Relaxed crystal structures

LiFe3O5 (P21), relaxed in r2SCAN+U:
{"group": "P2_1", "cell": {"a": 8.539, "b": 5.257, "c": 5.717, "beta": 108.01}, "sites": [["Fe", "2a", -0.0032, 0.0366, 0.1516], ["Fe", "2a", 0.3887, 0, 0.3752], ["Fe", "2a", 0.399, 0.4942, 0.0272], ["Li", "2a", 0.1614, 0.0488, 0.7213], ["O", "2a", 0.9641, 0.3821, 0.1154], ["O", "2a", 0.1883, 0.971, 0.4145], ["O", "2a", 0.2011, 0.3909, 0.8335], ["O", "2a", 0.4538, 0.3399, 0.3491], ["O", "2a", 0.4309, 0.8471, 0.0902]]}

LiFeO2 (P6222), relaxed in r2SCAN+U:
{"group": "P6_222", "cell": {"a": 5.277, "c": 6.825}, "sites": [["Fe", "3c", 0.5, 0, 0], ["Li", "3a", 0, 0, 0], ["O", "6j", 0.1738, 0.3476, 0.5]]}
